Relaxed point defects in Si3N4 (P31c)

Each is one defect in a periodic cell, named by the atoms that it adds and removes. Nearby atoms may have rearranged, and its site needn't be the most stable one. Unless it was free, the lattice is the bulk crystal's, which may come from another functional.

C in place of one N atom (CN47Si36, charge +1), loosely relaxed in r2SCAN:
84
Lattice="3.8762 -6.7138 5.6191 -7.7524 0 5.6191 -3.8762 -6.7138 -5.6191" pbc="T T T"
C -3.875 -6.714 -3.372
N -2.566 -8.936 -2.561
N -6.455 -6.735 -2.561
N -2.605 -4.468 -2.562
N -3.875 -6.714 -1.723
N -5.033 -9.353 -1.298
N -1.009 -6.394 -1.296
N -5.582 -4.392 -1.298
N -1.685 -11.144 -1.248
Si -3.543 -8.499 -1.236
N -8.804 -6.393 -1.246
Si -5.586 -6.109 -1.236
Si -2.496 -5.533 -1.236
N -1.135 -2.603 -1.248
Si -1.35 -9.966 -0.021
Si -6.174 -9.619 0
Si -7.953 -7.275 -0.019
Si -0.21 -7.253 0.001
Si -5.241 -3.271 0.001
Si -2.323 -2.901 -0.02
N -2.639 -8.782 0.182
N -6.284 -6.749 0.183
N -2.702 -4.61 0.182
N -1.185 -10.741 1.536
N -5.577 -9.031 1.535
N -8.708 -7.031 1.536
N -1.017 -7.03 1.536
N -3.875 -6.714 1.52
N -5.029 -4.079 1.537
N -1.734 -2.37 1.536
Si -2.554 -7.827 1.627
Si -5.499 -7.302 1.627
Si -3.572 -5.014 1.627
Si 0.296 -11.621 1.727
Si -10.21 -7.873 1.727
Si -1.711 -0.648 1.728
N -3.905 -11.182 2.499
N -7.73 -4.455 2.499
N 0.008 -4.505 2.499
Si -4.177 -12.86 2.816
Si -2.344 -10.508 2.795
Si -5.253 -10.15 2.826
Si -0.211 -6.189 2.826
Si -7.926 -6.142 2.795
Si 1.598 -3.901 2.817
Si -6.161 -3.803 2.827
Si -1.355 -3.491 2.795
Si -9.047 -3.379 2.816
N -2.703 -8.827 3.018
N -6.291 -6.672 3.017
N -2.631 -4.642 3.017
N -6.519 -11.326 3.06
N 1.44 -6.698 3.06
N -6.547 -2.119 3.06
N -5.047 -9.336 4.354
N -3.875 -6.714 4.449
N -1.018 -6.416 4.355
N -5.559 -4.389 4.354
Si -6.447 -12.29 4.512
Si -3.579 -8.415 4.461
Si 2.24 -6.154 4.512
Si -5.495 -6.12 4.46
Si -2.55 -5.607 4.46
Si -7.419 -1.699 4.511
N -0.013 -8.956 5.3
N -7.748 -8.938 5.3
N -3.865 -2.248 5.3
Si -6.181 -9.592 5.639
Si -0.23 -7.272 5.64
Si -5.214 -3.278 5.64
N -2.648 -8.837 5.844
N -6.327 -6.716 5.844
N -2.651 -4.59 5.845
N -6.563 -11.281 5.893
N 1.424 -6.76 5.893
N -6.486 -2.103 5.892
N -5.545 -9 7.151
N -1.061 -7.018 7.152
N -5.018 -4.123 7.153
Si -2.576 -7.846 7.273
Si -5.505 -7.274 7.273
N -3.875 -6.714 7.306
Si -3.545 -5.023 7.273
N -3.875 -6.714 10.246

C in place of one N atom (CN95Si72, charge -1), relaxed in r2SCAN:
168
Lattice="0 13.4276 0 11.6287 6.7138 0 -3.8762 6.7138 -11.2382" pbc="T T T"
N -2.656 8.883 -11.027
N 1.237 11.308 -11.023
N -2.454 13.418 -11.023
N 5.265 13.401 -11.027
N 1.219 15.56 -11.023
N -2.608 18.002 -11.027
N 5.124 18.043 -11.029
N 1.434 20.112 -11.03
N 5.071 22.274 -11.029
N 2.715 9.334 -9.708
N -1.682 11.13 -9.711
N 2.832 13.122 -9.711
N -1.15 16.035 -9.711
N 6.601 16.118 -9.698
N 2.189 17.827 -9.708
N -0.97 19.795 -9.698
N 6.726 19.839 -9.708
N 5.999 24.514 -9.698
Si 1.31 12.301 -9.599
Si 6.121 12.841 -9.591
Si -1.631 12.858 -9.599
N 0 13.429 -9.595
C 7.753 13.429 -9.582
Si 0.322 15.127 -9.599
Si 8.06 15.136 -9.591
Si -2.551 19.023 -9.591
Si 5.193 19.023 -9.6
Si 2.248 19.562 -9.6
N 3.876 20.143 -9.595
Si 4.188 21.843 -9.6
N 0 8.958 -8.739
N 3.873 15.665 -8.739
N 7.756 22.379 -8.739
Si -0.216 7.263 -8.436
Si 1.571 9.604 -8.43
Si -1.349 10.002 -8.428
Si 3.643 13.974 -8.428
Si -2.292 16.311 -8.428
Si 5.449 16.324 -8.436
Si 2.527 16.702 -8.43
Si 7.531 20.695 -8.43
Si 6.397 23.413 -8.436
N -2.633 8.882 -8.195
N 1.21 11.292 -8.21
N 5.255 13.422 -8.195
N -2.455 13.451 -8.21
N 1.246 15.544 -8.21
N -2.62 17.983 -8.195
N 5.072 18.012 -8.214
N 1.434 20.173 -8.214
N 5.124 22.243 -8.214
N -1.03 7.026 -6.904
N 2.191 9.032 -6.896
N -1.151 10.822 -6.892
N 6.598 10.809 -6.904
N 2.834 13.736 -6.892
N -1.682 15.73 -6.892
N 6.061 15.739 -6.903
N 2.712 17.524 -6.897
N 6.726 20.444 -6.897
Si 2.249 7.298 -6.788
Si 0.32 11.731 -6.783
Si 8.078 11.731 -6.807
N 0 13.429 -6.785
Si -1.63 14.001 -6.783
Si 6.12 13.996 -6.807
Si 1.31 14.555 -6.783
Si 9.06 14.56 -6.807
Si 4.186 18.441 -6.788
N 3.876 20.143 -6.78
Si 5.195 21.261 -6.788
N 7.753 13.429 -6.737
N 3.879 11.194 -5.931
N -0.004 17.905 -5.931
N 7.754 17.901 -5.931
Si -0.227 6.168 -5.628
Si 2.53 10.158 -5.62
Si 5.454 10.542 -5.628
Si 3.655 12.883 -5.621
Si -1.355 16.867 -5.621
Si 6.402 16.863 -5.628
Si 1.568 17.255 -5.621
Si 9.329 17.25 -5.621
Si 7.532 19.587 -5.621
N 1.42 6.694 -5.407
N 5.086 8.853 -5.407
N 1.253 11.316 -5.399
N 8.995 11.31 -5.404
N 5.297 13.412 -5.404
N 1.204 15.57 -5.399
N 8.966 15.564 -5.404
N 5.123 18.026 -5.407
N 9.173 20.115 -5.4
N -1.158 2.621 -4.085
N -1.031 6.41 -4.092
N 2.716 9.335 -4.089
N 6.066 11.117 -4.092
N 2.848 13.122 -4.085
N 6.594 16.045 -4.092
N 2.188 17.828 -4.09
N 9.94 17.83 -4.085
N 6.726 19.838 -4.09
Si 2.245 6.135 -3.983
N 3.876 6.715 -3.977
Si 4.19 8.418 -3.983
Si 1.316 12.307 -3.972
Si 9.066 12.303 -3.983
Si 6.121 12.854 -3.983
N 0 13.429 -3.985
N 7.753 13.429 -3.965
Si 0.315 15.129 -3.972
Si 8.071 15.129 -3.983
Si 5.195 19.02 -3.983
Si 9.999 19.565 -3.972
N 0 8.955 -3.122
N 7.754 8.953 -3.122
N 3.875 15.666 -3.122
Si -0.223 7.267 -2.816
Si 7.534 7.265 -2.81
Si 1.572 9.607 -2.81
Si 9.33 9.6 -2.803
Si 6.404 9.989 -2.816
Si 3.648 13.978 -2.803
Si 5.448 16.317 -2.816
Si 2.524 16.701 -2.81
Si 10.28 16.709 -2.803
N 1.421 6.735 -2.599
N 5.121 8.832 -2.599
N 1.204 11.291 -2.59
N 8.963 11.29 -2.596
N 5.295 13.451 -2.596
N 1.25 15.54 -2.59
N 9 15.547 -2.596
N 5.088 18.006 -2.598
N 9.176 20.17 -2.59
N 2.717 4.11 -1.288
N 6.713 7.014 -1.288
N 2.2 9.022 -1.288
N 9.941 9.031 -1.268
N 6.601 10.806 -1.283
N 2.85 13.733 -1.268
N 10.6 13.743 -1.283
N 6.057 15.738 -1.283
N 10.467 17.523 -1.269
Si 4.192 5.015 -1.175
N 3.876 6.715 -1.169
Si 2.246 7.293 -1.175
Si 5.192 7.838 -1.175
Si 8.069 11.731 -1.174
N 0 13.429 -1.206
N 7.753 13.429 -1.172
Si 6.123 14.004 -1.175
Si 9.065 14.552 -1.174
Si 9.998 7.289 -1.148
Si 0.319 11.73 -1.148
Si 1.312 14.554 -1.148
N 0.004 4.496 -0.329
N 3.891 11.178 -0.329
N 7.734 17.898 -0.329
Si 1.574 3.84 -0.006
Si 7.518 6.159 -0.006
Si 2.538 10.146 -0.006
Si 10.286 10.171 0
Si 5.458 10.534 -0.005
Si 3.664 12.864 0
Si 11.407 12.889 -0.005
Si 6.393 16.864 -0.005
Si 9.308 17.252 0

C in place of one N atom (CN95Si72, atomic moments summing to 0.6 μB), relaxed in r2SCAN:
168
Lattice="0 13.4276 0 11.6287 6.7138 0 -3.8762 6.7138 -11.2382" pbc="T T T"
N -2.655 8.885 -11.02
N 1.238 11.311 -11.022
N -2.453 13.416 -11.023
N 5.263 13.402 -11.02
N 1.215 15.56 -11.022
N -2.608 18.001 -11.02
N 5.12 18.046 -11.033
N 1.438 20.115 -11.033
N 5.07 22.269 -11.033
N 2.716 9.336 -9.708
N -1.681 11.128 -9.711
N 2.833 13.124 -9.711
N -1.152 16.036 -9.71
N 6.595 16.119 -9.705
N 2.186 17.828 -9.708
N -0.968 19.8 -9.705
N 6.726 19.838 -9.708
N 6.002 24.51 -9.705
Si 1.309 12.303 -9.598
Si 6.058 12.815 -9.588
Si -1.63 12.859 -9.598
N 0 13.429 -9.591
C 7.752 13.429 -9.58
Si 0.321 15.126 -9.598
Si 8.067 15.203 -9.588
Si -2.497 18.983 -9.588
Si 5.192 19.025 -9.601
Si 2.25 19.563 -9.601
N 3.876 20.143 -9.6
Si 4.187 21.842 -9.6
N 0.004 8.955 -8.744
N 3.872 15.67 -8.744
N 7.752 22.377 -8.744
Si -0.205 7.264 -8.437
Si 1.575 9.607 -8.428
Si -1.335 10.008 -8.428
Si 3.63 13.985 -8.428
Si -2.296 16.296 -8.428
Si 5.442 16.334 -8.436
Si 2.523 16.705 -8.428
Si 7.53 20.691 -8.428
Si 6.392 23.404 -8.436
N -2.625 8.879 -8.198
N 1.208 11.294 -8.209
N 5.253 13.432 -8.198
N -2.453 13.452 -8.21
N 1.246 15.543 -8.209
N -2.628 17.978 -8.198
N 5.07 18.016 -8.213
N 1.437 20.173 -8.213
N 5.122 22.241 -8.213
N -1.027 7.025 -6.908
N 2.19 9.034 -6.895
N -1.151 10.82 -6.891
N 6.595 10.807 -6.908
N 7.752 13.429 -6.854
N 2.836 13.738 -6.891
N -1.685 15.731 -6.891
N 6.06 15.743 -6.908
N 2.711 17.524 -6.895
N 6.727 20.445 -6.895
Si 2.25 7.299 -6.786
Si 0.32 11.731 -6.78
Si 8.074 11.716 -6.807
N 0 13.429 -6.774
Si -1.631 14.001 -6.781
Si 6.108 14.007 -6.807
Si 1.31 14.556 -6.78
Si 9.075 14.564 -6.807
Si 4.183 18.443 -6.786
N 3.876 20.143 -6.778
Si 5.195 21.259 -6.786
N 3.878 11.193 -5.934
N -0.003 17.907 -5.934
N 7.753 17.902 -5.934
Si -0.223 6.168 -5.627
Si 2.527 10.16 -5.619
Si 5.451 10.539 -5.627
Si 3.654 12.88 -5.622
Si -1.352 16.869 -5.622
Si 6.4 16.867 -5.627
Si 1.567 17.253 -5.619
Si 9.326 17.253 -5.623
Si 7.534 19.588 -5.619
N 1.422 6.694 -5.406
N 5.084 8.852 -5.405
N 1.248 11.319 -5.395
N 8.996 11.318 -5.41
N 5.302 13.408 -5.41
N 1.203 15.566 -5.395
N 8.959 15.562 -5.41
N 5.122 18.029 -5.405
N 9.177 20.117 -5.395
N -1.16 2.624 -4.085
N -1.028 6.414 -4.094
N 2.718 9.339 -4.088
N 6.067 11.114 -4.094
N 2.851 13.123 -4.085
N 6.59 16.046 -4.093
N 2.184 17.828 -4.089
N 9.938 17.827 -4.085
N 6.727 19.834 -4.089
Si 2.245 6.135 -3.98
N 3.876 6.715 -3.976
Si 4.189 8.418 -3.98
Si 1.32 12.308 -3.968
Si 9.07 12.307 -3.987
Si 6.121 12.849 -3.987
N 7.752 13.429 -4.003
Si 0.311 15.133 -3.968
Si 8.065 15.132 -3.987
Si 5.194 19.021 -3.98
Si 9.997 19.561 -3.968
N 0 13.429 -3.946
N 0.002 8.956 -3.122
N 7.753 8.951 -3.122
N 3.873 15.668 -3.122
Si -0.22 7.267 -2.815
Si 7.532 7.263 -2.811
Si 1.574 9.608 -2.811
Si 9.324 9.606 -2.809
Si 6.402 9.988 -2.815
Si 3.655 13.981 -2.809
Si 5.447 16.32 -2.815
Si 2.522 16.703 -2.811
Si 10.278 16.702 -2.809
N 1.421 6.735 -2.596
N 5.121 8.832 -2.596
N 1.203 11.296 -2.582
N 8.96 11.296 -2.601
N 5.3 13.45 -2.601
N 1.246 15.538 -2.582
N 8.996 15.542 -2.601
N 5.087 18.007 -2.596
N 9.179 20.168 -2.583
N 2.718 4.108 -1.288
N 6.714 7.017 -1.288
N 2.197 9.022 -1.288
N 9.939 9.034 -1.272
N 6.597 10.807 -1.283
N 2.852 13.733 -1.273
N 10.601 13.741 -1.283
N 6.058 15.741 -1.283
N 10.465 17.521 -1.273
Si 4.192 5.016 -1.174
N 3.876 6.716 -1.167
Si 2.247 7.292 -1.174
Si 5.19 7.839 -1.174
Si 8.064 11.731 -1.179
N 7.752 13.429 -1.188
Si 6.126 14.008 -1.179
Si 9.067 14.549 -1.179
Si 9.987 7.298 -1.144
Si 0.316 11.716 -1.144
N 0 13.429 -1.09
Si 1.325 14.56 -1.144
N 0.003 4.494 -0.33
N 3.888 11.181 -0.33
N 7.737 17.9 -0.33
Si 1.577 3.851 -0.009
Si 7.506 6.157 -0.009
Si 2.544 10.138 -0.009
Si 10.277 10.18 -0.009
Si 5.457 10.534 -0.004
Si 3.676 12.867 -0.009
Si 11.408 12.89 -0.004
Si 6.392 16.865 -0.004
Si 9.304 17.24 -0.009

Be in place of one Si atom (BeN48Si35, charge -2), loosely relaxed in r2SCAN:
84
Lattice="3.8762 -6.7138 5.6191 -7.7524 0 5.6191 -3.8762 -6.7138 -5.6191" pbc="T T T"
N -3.876 -6.713 -3.987
N -2.684 -8.849 -2.603
N -6.332 -6.706 -2.592
N -2.629 -4.611 -2.591
N -1.666 -11.112 -1.274
N -5.054 -9.32 -1.283
N -8.78 -6.409 -1.277
N -1.025 -6.411 -1.272
N -5.564 -4.403 -1.278
N -1.162 -2.624 -1.277
N -3.881 -6.718 -1.191
Si -5.502 -6.134 -1.169
Si -2.56 -5.61 -1.155
Si -3.545 -8.427 -1.125
Si -1.393 -9.945 0.02
Si -6.182 -9.602 0.001
Si -7.968 -7.267 0
Si -5.233 -3.271 -0.005
Si -2.312 -2.899 0.003
Si -0.261 -7.271 0.059
N -2.643 -8.836 0.213
N -6.335 -6.74 0.211
N -2.672 -4.576 0.213
N -1.159 -10.813 1.533
N -5.597 -9.029 1.535
N -8.782 -7.024 1.531
N -1.019 -7.009 1.543
N -5.025 -4.067 1.537
N -1.686 -2.313 1.528
Si 0.305 -11.718 1.64
Si -10.317 -7.84 1.644
Be -2.556 -7.83 1.646
Si -5.458 -7.282 1.635
N -3.888 -6.71 1.639
Si -3.568 -5.069 1.637
Si -1.63 -0.578 1.641
N -3.868 -11.193 2.498
N -7.753 -4.483 2.5
N 0.004 -4.472 2.517
Si -4.09 -12.87 2.809
Si -2.304 -10.468 2.806
Si -5.205 -10.139 2.806
Si -7.97 -6.178 2.822
Si -0.238 -6.186 2.777
Si -6.176 -3.828 2.802
Si 1.569 -3.821 2.826
Si -9.108 -3.451 2.808
Si -1.352 -3.443 2.815
N -6.494 -11.316 3.018
N -2.664 -8.839 3.031
N -6.334 -6.701 3.021
N 1.434 -6.684 3.026
N -2.639 -4.588 3.023
N -6.548 -2.136 3.025
N -5.038 -9.331 4.346
N -5.575 -4.405 4.343
Si -6.432 -12.297 4.448
Si -3.535 -8.418 4.402
N -1.014 -6.385 4.352
Si -5.506 -6.153 4.444
Si 2.249 -6.123 4.445
Si -2.56 -5.597 4.431
Si -7.443 -1.702 4.446
N -3.875 -6.712 4.468
N -7.754 -8.955 5.313
N 0 -8.944 5.307
N -3.887 -2.242 5.301
Si -6.189 -9.597 5.613
Si -0.221 -7.255 5.612
Si -5.232 -3.28 5.619
N -6.532 -11.296 5.84
N -2.637 -8.826 5.839
N -6.325 -6.751 5.825
N 1.429 -6.735 5.833
N -2.678 -4.579 5.826
N -6.511 -2.115 5.831
N -5.563 -9.033 7.156
N -1.025 -7.023 7.154
N -5.035 -4.088 7.157
Si -2.562 -7.838 7.252
Si -5.515 -7.293 7.254
N -3.877 -6.713 7.271
Si -3.559 -5.011 7.257
N -3.871 -6.714 10.074

Be in place of one Si atom (BeN48Si35, atomic moments summing to 1.4 μB), loosely relaxed in r2SCAN:
84
Lattice="3.8762 -6.7138 5.6191 -7.7524 0 5.6191 -3.8762 -6.7138 -5.6191" pbc="T T T"
N -3.875 -6.715 -3.942
N -2.684 -8.853 -2.59
N -6.33 -6.698 -2.585
N -2.63 -4.61 -2.584
N -1.677 -11.116 -1.281
N -5.05 -9.331 -1.281
N -8.775 -6.403 -1.274
N -1.023 -6.409 -1.267
N -5.562 -4.395 -1.282
N -1.16 -2.622 -1.277
Si -5.521 -6.122 -1.162
Si -2.55 -5.595 -1.153
Si -3.553 -8.444 -1.125
N -3.883 -6.717 -1.088
Si -1.388 -9.975 0.015
Si -6.193 -9.608 -0.008
Si -7.981 -7.267 0.003
Si -0.233 -7.272 0.021
Si -5.231 -3.262 -0.012
Si -2.304 -2.884 0.001
N -2.633 -8.839 0.219
N -6.339 -6.734 0.218
N -2.661 -4.575 0.22
N -1.151 -10.819 1.53
N -5.592 -9.041 1.529
N -8.785 -7.026 1.539
N -1.016 -7.01 1.542
N -5.04 -4.07 1.53
N -1.686 -2.311 1.531
Si 0.316 -11.724 1.644
Si -10.315 -7.842 1.649
Be -2.548 -7.848 1.626
Si -5.524 -7.314 1.638
N -3.886 -6.708 1.634
Si -3.568 -4.992 1.639
Si -1.631 -0.578 1.649
N -3.869 -11.185 2.492
N -7.755 -4.479 2.498
N -0.002 -4.479 2.502
Si -4.092 -12.871 2.813
Si -2.296 -10.502 2.794
Si -5.226 -10.159 2.802
Si -7.978 -6.166 2.812
Si -0.215 -6.178 2.816
Si -6.187 -3.816 2.806
Si 1.575 -3.825 2.815
Si -9.105 -3.446 2.812
Si -1.351 -3.435 2.808
N -6.506 -11.322 3.02
N -2.657 -8.839 3.006
N -6.336 -6.697 3.023
N 1.436 -6.698 3.026
N -2.632 -4.594 3.023
N -6.551 -2.129 3.021
N -5.039 -9.33 4.331
N -5.575 -4.399 4.339
Si -3.543 -8.426 4.41
N -3.879 -6.709 4.371
N -1.016 -6.394 4.356
Si -5.52 -6.133 4.442
Si -2.547 -5.588 4.437
Si -7.442 -1.702 4.45
Si -6.431 -12.305 4.45
Si 2.251 -6.131 4.452
N -7.753 -8.96 5.335
N 0.003 -8.945 5.305
N -3.887 -2.239 5.299
Si -6.17 -9.612 5.623
Si -0.213 -7.257 5.624
Si -5.235 -3.273 5.617
N -6.528 -11.301 5.841
N -2.631 -8.812 5.825
N -6.32 -6.747 5.825
N 1.432 -6.734 5.839
N -2.683 -4.582 5.825
N -6.514 -2.114 5.838
N -5.561 -9.033 7.154
N -1.022 -7.017 7.155
N -3.875 -6.712 7.232
N -5.038 -4.089 7.151
Si -2.556 -7.832 7.253
Si -5.505 -7.297 7.252
Si -3.566 -5.01 7.255
N -3.872 -6.714 10.075

Be in place of one Si atom (BeN48Si35, charge -1, atomic moments summing to 0.7 μB), loosely relaxed in r2SCAN:
84
Lattice="3.8762 -6.7138 5.6191 -7.7524 0 5.6191 -3.8762 -6.7138 -5.6191" pbc="T T T"
N -3.875 -6.713 -3.948
N -2.683 -8.846 -2.589
N -6.331 -6.706 -2.586
N -2.628 -4.612 -2.585
N -1.668 -11.111 -1.271
N -5.053 -9.323 -1.281
N -8.777 -6.407 -1.275
N -1.018 -6.412 -1.274
N -5.568 -4.397 -1.281
N -1.159 -2.625 -1.276
Si -5.518 -6.122 -1.166
Si -2.541 -5.601 -1.153
Si -3.546 -8.444 -1.115
N -3.881 -6.715 -1.101
Si -1.385 -9.954 0.022
Si -6.191 -9.611 -0.008
Si -7.978 -7.27 0
Si -5.234 -3.261 -0.014
Si -2.308 -2.887 0.001
Si -0.254 -7.274 0.053
N -2.639 -8.836 0.226
N -6.335 -6.74 0.214
N -2.669 -4.573 0.214
N -1.158 -10.816 1.535
N -5.599 -9.044 1.531
N -8.782 -7.028 1.534
N -1.017 -7 1.537
N -5.035 -4.072 1.53
N -1.686 -2.312 1.529
Si 0.306 -11.718 1.645
Be -2.514 -7.845 1.642
Si -5.509 -7.317 1.635
N -3.881 -6.718 1.638
Si -3.559 -5.008 1.638
Si -1.631 -0.579 1.646
Si -10.315 -7.842 1.652
N -3.87 -11.196 2.492
N -7.755 -4.481 2.495
N 0.007 -4.472 2.515
Si -4.092 -12.874 2.809
Si -2.308 -10.478 2.797
Si -5.212 -10.156 2.807
Si -7.975 -6.171 2.814
Si -0.228 -6.184 2.775
Si -6.185 -3.819 2.803
Si 1.572 -3.822 2.829
Si -9.107 -3.446 2.809
Si -1.341 -3.438 2.81
N -6.499 -11.324 3.02
N -2.666 -8.838 3.02
N -6.329 -6.694 3.016
N 1.439 -6.683 3.026
N -2.634 -4.588 3.025
N -6.55 -2.13 3.022
N -5.042 -9.334 4.341
N -1.009 -6.386 4.348
N -5.578 -4.4 4.341
Si -3.544 -8.433 4.397
N -3.878 -6.71 4.387
Si -5.52 -6.139 4.445
Si 2.249 -6.122 4.449
Si -2.544 -5.595 4.431
Si -7.442 -1.701 4.449
Si -6.432 -12.301 4.453
N -7.754 -8.956 5.31
N 0.002 -8.943 5.304
N -3.888 -2.242 5.299
Si -6.191 -9.6 5.615
Si -0.217 -7.254 5.612
Si -5.236 -3.276 5.621
N -6.532 -11.299 5.844
N -2.639 -8.818 5.829
N -6.32 -6.754 5.822
N 1.432 -6.737 5.837
N -2.685 -4.586 5.822
N -6.514 -2.112 5.837
N -5.565 -9.034 7.154
Si -2.559 -7.835 7.249
N -1.022 -7.024 7.152
N -3.877 -6.713 7.24
N -5.035 -4.084 7.158
Si -5.515 -7.297 7.254
Si -3.565 -5.009 7.257
N -3.872 -6.714 10.077

Al in place of one Si atom (AlN48Si35, charge +1), loosely relaxed in r2SCAN:
84
Lattice="3.8762 -6.7138 5.6191 -7.7524 0 5.6191 -3.8762 -6.7138 -5.6191" pbc="T T T"
N -3.852 -6.736 -3.982
N -2.637 -8.866 -2.63
N -6.329 -6.709 -2.578
N -2.632 -4.566 -2.594
N -1.686 -11.275 -1.421
N -8.79 -6.381 -1.252
N -0.998 -6.195 -1.276
N -4.948 -9.343 -1.239
Si -3.487 -8.383 -1.226
N -3.857 -6.694 -1.182
Si -5.503 -6.141 -1.159
Si -2.574 -5.53 -1.161
N -5.597 -4.408 -1.221
N -1.147 -2.636 -1.245
N -0.786 -8.662 -0.343
Al -1.295 -10.311 0.003
Si -6.151 -9.601 -0.003
Si -7.965 -7.268 0.002
Si -0.322 -7.077 0.027
Si -5.221 -3.28 0.026
Si -2.309 -2.876 0.034
N -2.345 -8.679 0.123
N -6.318 -6.751 0.22
N -2.692 -4.556 0.234
N -5.526 -9.033 1.531
N -8.779 -7.001 1.527
Si -10.29 -7.85 1.621
Si -5.496 -7.296 1.638
N -1.069 -6.873 1.571
N -3.868 -6.718 1.647
N -5.026 -4.092 1.554
N -1.679 -2.312 1.558
Si -1.621 -0.581 1.648
Si 0.285 -11.755 1.71
N -1.183 -10.943 1.664
Si -2.509 -7.787 1.672
Si -3.554 -5.003 1.662
N -7.743 -4.458 2.435
N -3.876 -11.201 2.515
N 0.01 -4.476 2.483
Si -4.093 -12.89 2.825
Si -5.231 -10.189 2.774
Si -7.969 -6.136 2.791
Si -6.176 -3.824 2.803
Si 1.586 -3.848 2.775
Si -1.321 -3.438 2.824
Si -2.305 -10.564 2.858
Si -0.22 -6.139 2.851
Si -9.079 -3.459 2.869
N -6.525 -11.318 3.011
N -2.653 -8.855 3.007
N 1.37 -6.819 3.003
N -6.34 -6.705 3.013
N -6.549 -2.142 3.023
N -2.625 -4.577 3.05
N -5.008 -9.351 4.326
N -5.589 -4.42 4.338
Si -6.476 -12.333 4.408
Si -3.512 -8.383 4.434
N -1.026 -6.399 4.372
Si -5.522 -6.153 4.433
Si 2.227 -6.238 4.392
N -3.881 -6.705 4.451
Si -2.553 -5.578 4.461
Si -7.42 -1.729 4.459
N -0.007 -8.949 5.326
N -3.852 -2.24 5.292
Si -0.221 -7.265 5.641
Si -5.205 -3.283 5.593
Si -5.818 -9.792 5.709
N -6.68 -11.238 5.791
N -2.635 -8.827 5.836
N -6.367 -6.848 5.784
N 1.434 -6.766 5.83
N -2.656 -4.574 5.844
N -6.472 -2.12 5.821
N -5.043 -4.117 7.105
N -5.524 -9.06 7.171
Si -5.532 -7.309 7.235
N -1.036 -7.019 7.17
Si -3.58 -5.019 7.241
Si -2.567 -7.834 7.265
N -3.903 -6.723 7.251
N -3.878 -6.758 10.061

Al in place of one Si atom (AlN48Si35, atomic moments summing to 0.7 μB), relaxed in r2SCAN:
84
Lattice="3.8762 -6.7138 5.6191 -7.7524 0 5.6191 -3.8762 -6.7138 -5.6191" pbc="T T T"
N -3.879 -6.719 -3.949
N -2.668 -8.848 -2.606
N -6.329 -6.703 -2.59
N -2.632 -4.614 -2.589
N -1.648 -11.123 -1.295
N -5.06 -9.319 -1.3
N -8.785 -6.415 -1.285
N -1.022 -6.406 -1.276
N -5.555 -4.424 -1.266
N -1.166 -2.624 -1.281
Si -3.555 -8.459 -1.165
Si -5.519 -6.143 -1.16
Si -2.546 -5.594 -1.156
N -3.874 -6.732 -1.117
Si -1.36 -9.991 -0.007
Si -6.186 -9.606 -0.015
Si -7.991 -7.275 -0.009
Si -0.203 -7.262 0.007
Si -5.237 -3.261 -0.016
Si -2.317 -2.886 -0.01
N -2.651 -8.901 0.171
N -6.353 -6.746 0.21
N -2.685 -4.571 0.214
N -1.161 -10.816 1.535
N -5.576 -9.037 1.527
N -8.79 -7.019 1.525
N -0.944 -6.965 1.512
N -5.044 -4.044 1.533
N -1.695 -2.316 1.52
Si 0.307 -11.721 1.643
Si -10.311 -7.844 1.638
Si -5.552 -7.305 1.637
N -3.957 -6.653 1.648
Si -3.589 -4.968 1.641
Si -1.638 -0.586 1.64
Al -2.529 -7.845 1.656
N -3.876 -11.205 2.496
N -7.759 -4.475 2.49
N 0.015 -4.458 2.51
Si -4.097 -12.885 2.805
Si -2.305 -10.544 2.823
Si -5.219 -10.161 2.807
Si -7.99 -6.16 2.806
Si -0.19 -6.153 2.787
Si -6.193 -3.812 2.803
Si 1.587 -3.82 2.812
Si -9.112 -3.445 2.806
Si -1.347 -3.44 2.797
N -6.505 -11.323 3.016
N -6.353 -6.7 3.024
N 1.452 -6.685 3.019
N -2.632 -4.595 3.016
N -6.552 -2.129 3.032
N -2.655 -8.904 3.107
N -5.053 -9.343 4.344
N -1.006 -6.392 4.33
N -5.569 -4.401 4.328
Si -6.432 -12.305 4.447
N -3.867 -6.722 4.397
Si -5.511 -6.133 4.428
Si 2.257 -6.13 4.444
Si -2.535 -5.589 4.431
Si -3.566 -8.456 4.454
Si -7.446 -1.71 4.451
N -7.754 -8.954 5.304
N -0.007 -8.943 5.287
N -3.886 -2.245 5.299
Si -6.195 -9.609 5.618
Si -0.214 -7.257 5.605
Si -5.234 -3.279 5.611
N -6.543 -11.303 5.838
N -6.292 -6.753 5.81
N 1.432 -6.735 5.83
N -2.672 -4.584 5.82
N -6.513 -2.118 5.832
N -2.647 -8.83 5.853
N -1.019 -7.029 7.143
N -5.031 -4.092 7.142
N -5.571 -9.035 7.15
Si -5.505 -7.302 7.249
N -3.868 -6.715 7.236
Si -3.561 -5.007 7.25
Si -2.548 -7.84 7.263
N -3.869 -6.721 10.079
